Relaxed crystal structures

FeRuP3 (C2221), relaxed in r2SCAN+rVV10:
{"group": "C222_1", "cell": {"a": 6.065, "b": 9.747, "c": 4.849}, "sites": [["Fe", "4b", 0, 0.0257, 0.25], ["Ru", "4b", 0, 0.3168, 0.25], ["P", "4a", 0.6743, 0, 0], ["P", "8c", 0.1511, 0.1671, 0.9394]]}

FeRuP3 (Pnma), relaxed in r2SCAN+rVV10:
{"group": "Pnma", "cell": {"a": 15.407, "b": 2.931, "c": 5.829}, "sites": [["Fe", "4c", 0.0096, 0.25, 0.1995], ["Ru", "4c", 0.1677, 0.75, 0.7049], ["P", "4c", 0.06, 0.25, 0.5604], ["P", "4c", 0.1098, 0.75, 0.0803], ["P", "4c", 0.2228, 0.75, 0.3302]]}

FeRuP3 (C2/m), relaxed in r2SCAN+rVV10:
{"group": "C2/m", "cell": {"a": 12.055, "b": 2.933, "c": 7.576, "beta": 100.8}, "sites": [["Fe", "4i", 0.1428, 0, 0.8236], ["Ru", "4i", 0.3306, 0, 0.6591], ["P", "4i", 0.0088, 0.5, 0.8532], ["P", "4i", 0.2865, 0.5, 0.8841], ["P", "4i", 0.4048, 0.5, 0.4667]]}

FeRuP3 (C2/m), relaxed in r2SCAN+rVV10:
{"group": "C2/m", "cell": {"a": 12.441, "b": 2.922, "c": 7.648, "beta": 97.09}, "sites": [["Ru", "4i", 0.1466, 0, 0.8131], ["Fe", "4i", 0.3481, 0, 0.6805], ["P", "4i", 0.006, 0.5, 0.8538], ["P", "4i", 0.3003, 0.5, 0.8764], ["P", "4i", 0.4086, 0.5, 0.4886]]}

Ru2P3 (C2/m), relaxed in r2SCAN+rVV10:
{"group": "C2/m", "cell": {"a": 12.616, "b": 2.965, "c": 7.801, "beta": 99.31}, "sites": [["Ru", "4i", 0.1426, 0, 0.8172], ["Ru", "4i", 0.34, 0, 0.6706], ["P", "4i", 0.0049, 0.5, 0.8549], ["P", "4i", 0.2935, 0.5, 0.8807], ["P", "4i", 0.4093, 0.5, 0.4783]]}

FeRuP3 (Cmc21), relaxed in r2SCAN+rVV10:
{"group": "Cmc2_1", "cell": {"a": 2.868, "b": 18.699, "c": 5.13}, "sites": [["Fe", "4a", 0, 1.0216, 0], ["Ru", "4a", 0, 0.6715, 0.5083], ["P", "4a", 0, 0.557, 0.6982], ["P", "4a", 0, 0.1297, 0.1704], ["P", "4a", 0, 0.2113, 0.8453]]}

FeRuP3 (Pmn21), relaxed in r2SCAN+rVV10:
{"group": "Pmn2_1", "cell": {"a": 2.933, "b": 61.422, "c": 5.855}, "sites": [["Fe", "2a", 0, 0.0209, 0.2959], ["Fe", "2a", 0, 0.9789, 0.2016], ["Fe", "2a", 0, 0.0631, 0.2025], ["Fe", "2a", 0, 0.937, 0.2966], ["Fe", "2a", 0, 0.1054, 0.2935], ["Fe", "2a", 0, 0.8952, 0.1997], ["Fe", "2a", 0, 0.1485, 0.202], ["Fe", "2a", 0, 0.8539, 0.3], ["Ru", "2a", 0, 0.8107, 0.2004], ["Ru", "2a", 0, 0.2304, 0.2014], ["Ru", "2a", 0, 0.7281, 0.2011], ["Ru", "2a", 0, 0.3134, 0.2012], ["Ru", "2a", 0, 0.6451, 0.2012], ["Ru", "2a", 0, 0.3963, 0.2012], ["Ru", "2a", 0, 0.5622, 0.2012], ["Ru", "2a", 0, 0.4793, 0.2012], ["P", "2a", 0, 0.9952, 0.5638], ["P", "2a", 0, 0.0372, 0.934], ["P", "2a", 0, 0.9532, 0.934], ["P", "2a", 0, 0.0792, 0.5632], ["P", "2a", 0, 0.9112, 0.5633], ["P", "2a", 0, 0.1212, 0.9346], ["P", "2a", 0, 0.8691, 0.9343], ["P", "2a", 0, 0.1621, 0.5588], ["P", "2a", 0, 0.8257, 0.577], ["P", "2a", 0, 0.7972, 0.8278], ["P", "2a", 0, 0.2168, 0.8273], ["P", "2a", 0, 0.244, 0.5754], ["P", "2a", 0, 0.7416, 0.5748], ["P", "2a", 0, 0.7145, 0.8274], ["P", "2a", 0, 0.2998, 0.8274], ["P", "2a", 0, 0.327, 0.575], ["P", "2a", 0, 0.6587, 0.575], ["P", "2a", 0, 0.6316, 0.8274], ["P", "2a", 0, 0.3828, 0.8274], ["P", "2a", 0, 0.4099, 0.575], ["P", "2a", 0, 0.5758, 0.575], ["P", "2a", 0, 0.5486, 0.8274], ["P", "2a", 0, 0.4657, 0.8274], ["P", "2a", 0, 0.4928, 0.575]]}

FeRuP3 (Pmn21), relaxed in r2SCAN+rVV10:
{"group": "Pmn2_1", "cell": {"a": 2.933, "b": 30.727, "c": 5.851}, "sites": [["Fe", "2a", 0, 0.0411, 0], ["Fe", "2a", 0, 0.1239, 0.0993], ["Fe", "2a", 0, 0.871, 0.0014], ["Fe", "2a", 0, 0.957, 0.0937], ["Ru", "2a", 0, 0.2105, 0], ["Ru", "2a", 0, 0.3756, 0.0008], ["Ru", "2a", 0, 0.5415, 0.0009], ["Ru", "2a", 0, 0.7073, 0.001], ["P", "2a", 0, 0.0096, 0.362], ["P", "2a", 0, 0.0937, 0.7341], ["P", "2a", 0, 0.1804, 0.3766], ["P", "2a", 0, 0.2374, 0.6274], ["P", "2a", 0, 0.3485, 0.3745], ["P", "2a", 0, 0.4028, 0.627], ["P", "2a", 0, 0.5143, 0.3747], ["P", "2a", 0, 0.5686, 0.627], ["P", "2a", 0, 0.6802, 0.3751], ["P", "2a", 0, 0.7346, 0.6269], ["P", "2a", 0, 0.844, 0.3582], ["P", "2a", 0, 0.9256, 0.7344]]}
